Relaxed surfaces of Cu3NiO6 (Cmmm)

Miller indices refer to the conventional cell with roughly a = 7.0 Å, b = 9.5 Å, c = 3.0 Å. A slab's termination, or an adsorbate's site, needn't be the most stable one. Unless it was free, the lattice is the bulk crystal's, which may come from another functional.

A (021) slab with OH added as an adsorbate (Cu12HNi4O25, net moment 0.6 μB), relaxed in r2SCAN with the first 20 atoms held:
42
Lattice="6.5887 0 0 -2.7905 5.9686 0 0 0 22.8291" pbc="T T F"
O -0.112 1.694 5.855
O 2.216 5.352 5.855
O 3.654 1.868 6.011
Cu -2.758 5.948 6.411
Cu -1.32 2.875 6.456
Ni 2.103 2.855 6.548
Cu 0.635 5.947 6.456
O 0.338 3.977 6.923
O 1.702 0.55 6.984
O 4.02 4.194 6.984
O 3.735 0.225 8.447
O 5.176 2.49 8.447
O 2.169 2.812 8.445
Cu 2.035 0.795 8.934
Ni 0.606 3.807 8.9
Cu 3.939 3.788 8.934
Cu 5.33 0.801 9.012
O 0.358 1.354 9.538
O -0.918 4.777 9.516
O 2.723 5.07 9.538
O 3.757 3.301 10.741
O 2.448 0.999 10.808
O 0.911 3.665 10.802
Cu 4.045 1.654 11.328
Cu 0.744 1.663 11.361
Ni -0.647 4.556 11.429
Cu 2.65 4.628 11.434
O -0.968 2.354 11.832
O 4.288 0.012 11.985
O -2.165 5.569 11.958
O 1.132 1.911 13.25
O 2.582 4.128 13.335
O -0.34 4.419 13.358
Cu -0.614 2.521 13.844
Ni -1.795 5.925 13.831
Cu 1.373 5.511 13.877
Cu 2.71 2.43 13.982
O 5.856 0.653 14.328
O 2.75 0.655 14.532
O 4.358 2.879 14.884
O 4.277 4.273 15.307
H -1.717 4.248 16.072

A (021) slab with OH added as an adsorbate (Cu12HNi4O25, net moment 0.9 μB), relaxed in r2SCAN with the first 20 atoms held:
42
Lattice="6.5887 0 0 -2.7905 5.9686 0 0 0 22.8291" pbc="T T F"
O -0.112 1.694 5.855
O 2.216 5.352 5.855
O 3.654 1.868 6.011
Cu -2.758 5.948 6.411
Cu -1.32 2.875 6.456
Ni 2.103 2.855 6.548
Cu 0.635 5.947 6.456
O 0.338 3.977 6.923
O 1.702 0.55 6.984
O 4.02 4.194 6.984
O 3.735 0.225 8.447
O 5.176 2.49 8.447
O 2.169 2.812 8.445
Cu 2.035 0.795 8.934
Ni 0.606 3.807 8.9
Cu 3.939 3.788 8.934
Cu 5.33 0.801 9.012
O 0.358 1.354 9.538
O -0.918 4.777 9.516
O 2.723 5.07 9.538
O 3.742 3.304 10.744
O 2.466 0.979 10.822
O 0.915 3.686 10.805
Cu 0.758 1.687 11.337
Cu 4.057 1.66 11.341
Ni -0.675 4.528 11.419
Cu 2.672 4.649 11.455
O -0.958 2.374 11.817
O -2.166 5.601 11.949
O 4.389 0.062 12.061
O 1.169 2.017 13.19
O 2.652 4.16 13.424
O -0.416 4.358 13.37
Ni 1.058 0.045 13.77
Cu 1.256 5.361 13.843
Cu -0.531 2.523 13.887
Cu 2.772 2.416 13.973
O 2.76 0.627 14.46
O 6.115 0.77 14.511
O 4.418 2.84 14.855
H 5.028 1.345 15.814
O 4.522 2.151 16.089

A (021) slab with OH added as an adsorbate (Cu12HNi4O25, net moment 1.8 μB), relaxed in r2SCAN with the first 20 atoms held:
42
Lattice="6.5887 0 0 -2.7905 5.9686 0 0 0 22.8291" pbc="T T F"
O -0.112 1.694 5.855
O 2.216 5.352 5.855
O 3.654 1.868 6.011
Cu -2.758 5.948 6.411
Cu -1.32 2.875 6.456
Ni 2.103 2.855 6.548
Cu 0.635 5.947 6.456
O 0.338 3.977 6.923
O 1.702 0.55 6.984
O 4.02 4.194 6.984
O 3.735 0.225 8.447
O 5.176 2.49 8.447
O 2.169 2.812 8.445
Cu 2.035 0.795 8.934
Ni 0.606 3.807 8.9
Cu 3.939 3.788 8.934
Cu 5.33 0.801 9.012
O 0.358 1.354 9.538
O -0.918 4.777 9.516
O 2.723 5.07 9.538
O 2.464 1.15 10.771
O 0.826 3.61 10.804
O 4.032 3.336 10.867
Cu 0.767 1.674 11.342
Cu 4.07 1.591 11.44
Ni -0.816 4.497 11.374
Cu 2.672 4.61 11.431
O -2.189 5.683 11.88
O -0.911 1.954 12.061
O 1.359 5.844 12.087
O 1.203 2.024 13.225
O -0.685 4.29 13.224
O 2.708 4.152 13.318
Ni 1.113 0.02 13.719
Cu 2.85 2.409 13.933
Cu -0.559 2.492 13.937
Cu 1.337 5.29 13.865
O 2.831 0.576 14.362
O -0.332 0.725 14.53
O 4.423 2.715 14.724
O 1.149 4.301 15.36
H 0.678 4.846 16.004
